Relaxed structures: P4/mmm TaRu(101) on P4/nmm ThOS(001)

6 cells of TaRu(101) on 5 of ThOS(001), with [010] along [120]; the film is strained by −2.4% and −2.8% in the plane and +2.9% along its normal. The learned potential PET-MAD placed the film on the substrate, for up to three pairs of terminations. DFT then relaxed up to 6 Å on each side of the interface, with the rest of the substrate held and the rest of the film rigid, and the same atoms of each slab alone.

The interface (40 O, 36 Ru, 40 S, 36 Ta and 40 Th atoms), relaxed in r2SCAN+rVV10:
192
Lattice="3.9669 7.9338 0 -7.9338 3.9669 0 0 0 53.76" pbc="T T F"
S -5.957 3.97 7.429
S -1.99 3.97 7.429
S 1.977 3.97 7.429
S -1.99 7.937 7.429
S 1.977 7.937 7.429
Th -0.001 1.981 8.558
Th -3.968 5.948 8.558
Th -0.001 5.948 8.558
Th -3.968 9.915 8.558
Th -0.001 9.915 8.558
O -1.981 1.984 9.889
O -7.931 3.967 9.888
O -3.965 3.967 9.888
O 0.002 3.967 9.888
O -5.948 5.951 9.889
O -1.981 5.951 9.889
O 1.986 5.951 9.889
O -3.965 7.934 9.888
O 0.002 7.934 9.888
O -1.981 9.918 9.889
Th -5.95 3.969 11.229
Th -1.983 3.969 11.229
Th 1.984 3.969 11.229
Th -1.983 7.935 11.229
Th 1.984 7.935 11.229
S -3.967 1.983 12.316
S 0 1.983 12.316
S -3.967 5.95 12.316
S 0 5.95 12.316
S -3.967 9.917 12.316
S -5.95 3.967 14.192
S -1.983 3.967 14.192
S 1.983 3.967 14.192
S -1.983 7.934 14.192
S 1.983 7.934 14.192
Th -3.967 1.983 15.28
Th 0 1.983 15.28
Th -3.967 5.95 15.28
Th 0 5.95 15.28
Th -3.967 9.917 15.28
O 0 0 16.631
O -1.983 1.983 16.631
O -3.967 3.967 16.631
O 0 3.967 16.631
O -5.95 5.95 16.631
O -1.983 5.95 16.631
O 1.983 5.95 16.631
O -3.967 7.934 16.631
O 0 7.934 16.631
O -1.983 9.917 16.631
Th -5.95 3.967 17.982
Th -1.983 3.967 17.982
Th 1.983 3.967 17.982
Th -1.983 7.934 17.982
Th 1.983 7.934 17.982
S -3.967 1.983 19.069
S 0 1.983 19.069
S -3.967 5.95 19.069
S 0 5.95 19.069
S -3.967 9.917 19.069
S -5.95 3.967 20.945
S -1.983 3.967 20.945
S 1.983 3.967 20.945
S -1.983 7.934 20.945
S 1.983 7.934 20.945
Th -3.967 1.983 22.033
Th 0 1.983 22.033
Th -3.967 5.95 22.033
Th 0 5.95 22.033
Th -3.967 9.917 22.033
O 0 0 23.384
O -1.983 1.983 23.384
O -3.967 3.967 23.384
O 0 3.967 23.384
O -5.95 5.95 23.384
O -1.983 5.95 23.384
O 1.983 5.95 23.384
O -3.967 7.934 23.384
O 0 7.934 23.384
O -1.983 9.917 23.384
Th -5.95 3.967 24.735
Th -1.983 3.967 24.735
Th 1.983 3.967 24.735
Th -1.983 7.934 24.735
Th 1.983 7.934 24.735
S -3.967 1.983 25.822
S 0 1.983 25.822
S -3.967 5.95 25.822
S 0 5.95 25.822
S -3.967 9.917 25.822
S -5.95 3.967 27.698
S -1.983 3.967 27.698
S 1.983 3.967 27.698
S -1.983 7.934 27.698
S 1.983 7.934 27.698
Th -0.005 2 28.729
Th -3.965 5.982 28.74
Th -3.967 9.909 28.749
Th -0.002 9.903 28.7
Th 0 5.922 28.751
O -3.955 3.936 30.031
O -1.989 1.957 30.138
O -6.008 6.004 30.105
O -1.963 5.959 30.071
O -1.955 9.901 30.104
O 0.003 3.963 30.19
O 0.018 7.893 30.166
O 3.944 7.926 30.151
O -3.97 8.008 30.168
O 1.988 5.931 30.284
Th -5.91 4.002 31.34
Th -2.032 3.947 31.422
Th -1.958 7.928 31.441
Th 1.975 7.939 31.43
Th 1.973 3.955 31.569
S -3.981 5.934 32.242
S -3.911 2.035 32.699
S -0.115 1.986 32.734
S -0.306 5.804 32.747
S -3.457 10.044 32.824
Ta -0.319 3.821 34.537
Ta -1.702 1.264 34.598
Ta -5.649 3.063 34.571
Ta -4.346 5.777 34.614
Ta 0.985 6.423 34.745
Ta -3.072 8.421 34.724
Ru -6.872 5.377 34.786
Ru -1.753 6.2 34.813
Ru -4.487 10.79 34.817
Ru -3.044 3.509 34.868
Ru -5.652 8.067 34.898
Ru -0.338 8.756 34.86
Ru -1.013 2.475 36.85
Ru -5.016 4.446 36.901
Ru 0.286 5.112 36.924
Ru -3.654 7.074 36.945
Ru 1.634 7.777 36.929
Ru -2.363 9.752 36.88
Ta -7.619 4.112 37.036
Ta -3.639 2.133 37.086
Ta -2.324 4.754 37.052
Ta -6.298 6.742 37.066
Ta -0.993 7.41 37.084
Ta -4.956 9.403 37.119
Ta -1.278 0.947 39.283
Ta -5.256 2.937 39.283
Ta 0.037 3.604 39.297
Ta -3.934 5.567 39.282
Ta 1.354 6.253 39.294
Ta -2.61 8.22 39.294
Ru -2.556 3.241 39.486
Ru -6.553 5.232 39.471
Ru -1.257 5.893 39.49
Ru -5.223 7.871 39.477
Ru 0.07 8.546 39.478
Ru -3.888 10.517 39.495
Ta -3.163 1.889 41.687
Ru -0.518 2.219 41.687
Ta -7.13 3.872 41.687
Ru -4.485 4.202 41.687
Ta -1.841 4.534 41.687
Ru 0.804 4.864 41.687
Ta -5.808 6.517 41.687
Ru -3.163 6.847 41.687
Ta -0.519 7.178 41.687
Ru 2.127 7.508 41.687
Ta -4.486 9.162 41.687
Ru -1.84 9.492 41.687
Ta -1.028 0.824 44.005
Ta -4.995 2.807 44.005
Ta 0.294 3.468 44.005
Ta -3.673 5.452 44.005
Ta 1.616 6.113 44.005
Ta -2.351 8.096 44.005
Ru -2.338 3.129 44.052
Ru -6.305 5.113 44.052
Ru -1.015 5.774 44.052
Ru -4.982 7.757 44.052
Ru 0.307 8.418 44.052
Ru -3.66 10.402 44.052
Ru -0.357 2.139 46.109
Ru -4.324 4.122 46.109
Ru 0.965 4.783 46.109
Ru -3.002 6.767 46.109
Ru 2.287 7.428 46.109
Ru -1.679 9.412 46.109
Ta -3.008 1.816 46.376
Ta -6.975 3.799 46.376
Ta -1.686 4.46 46.376
Ta -5.653 6.444 46.376
Ta -0.364 7.105 46.376
Ta -4.33 9.088 46.376

The strained slab of P4/mmm TaRu(101) alone (36 Ru and 36 Ta atoms), relaxed in r2SCAN+rVV10:
72
Lattice="3.9669 7.9338 0 -7.9338 3.9669 0 0 0 25.6" pbc="T T F"
Ta -1.54 1.076 6.943
Ta -5.507 3.059 6.943
Ta -0.217 3.72 6.943
Ta -4.184 5.704 6.943
Ta 1.105 6.365 6.943
Ta -2.862 8.348 6.943
Ru -2.86 3.389 7.192
Ru -6.826 5.372 7.192
Ru -1.537 6.033 7.192
Ru -5.504 8.017 7.192
Ru -0.215 8.678 7.192
Ru -4.182 10.661 7.192
Ta -3.532 2.072 9.284
Ru -0.895 2.407 9.303
Ta -7.499 4.056 9.284
Ru -4.862 4.39 9.303
Ta -2.21 4.717 9.284
Ru 0.428 5.051 9.303
Ta -6.177 6.7 9.284
Ru -3.539 7.035 9.303
Ta -0.887 7.362 9.284
Ru 1.75 7.696 9.303
Ta -4.854 9.345 9.284
Ru -2.217 9.679 9.303
Ru -2.846 3.383 11.508
Ru -6.813 5.366 11.508
Ru -1.524 6.027 11.508
Ru -5.491 8.011 11.508
Ru -0.202 8.672 11.508
Ru -4.169 10.656 11.508
Ta -1.499 1.056 11.68
Ta -5.466 3.04 11.68
Ta -0.177 3.701 11.68
Ta -4.144 5.684 11.68
Ta 1.146 6.345 11.68
Ta -2.821 8.329 11.68
Ta -3.062 1.839 13.961
Ru -0.416 2.169 13.961
Ta -7.029 3.822 13.961
Ru -4.383 4.152 13.961
Ta -1.739 4.483 13.961
Ru 0.906 4.813 13.961
Ta -5.706 6.467 13.961
Ru -3.061 6.797 13.961
Ta -0.417 7.128 13.961
Ru 2.228 7.458 13.961
Ta -4.384 9.111 13.961
Ru -1.738 9.441 13.961
Ta -0.927 0.773 16.279
Ta -4.894 2.757 16.279
Ru -2.236 3.079 16.326
Ta 0.396 3.418 16.279
Ru -6.203 5.062 16.326
Ta -3.571 5.401 16.279
Ru -0.913 5.723 16.326
Ta 1.718 6.063 16.279
Ru -4.88 7.707 16.326
Ta -2.249 8.046 16.279
Ru 0.409 8.368 16.326
Ru -3.558 10.351 16.326
Ru -0.255 2.088 18.383
Ru -4.222 4.072 18.383
Ru 1.067 4.733 18.383
Ru -2.9 6.716 18.383
Ru 2.389 7.378 18.383
Ru -1.578 9.361 18.383
Ta -2.906 1.765 18.65
Ta -6.873 3.749 18.65
Ta -1.584 4.41 18.65
Ta -5.551 6.393 18.65
Ta -0.262 7.054 18.65
Ta -4.229 9.038 18.65
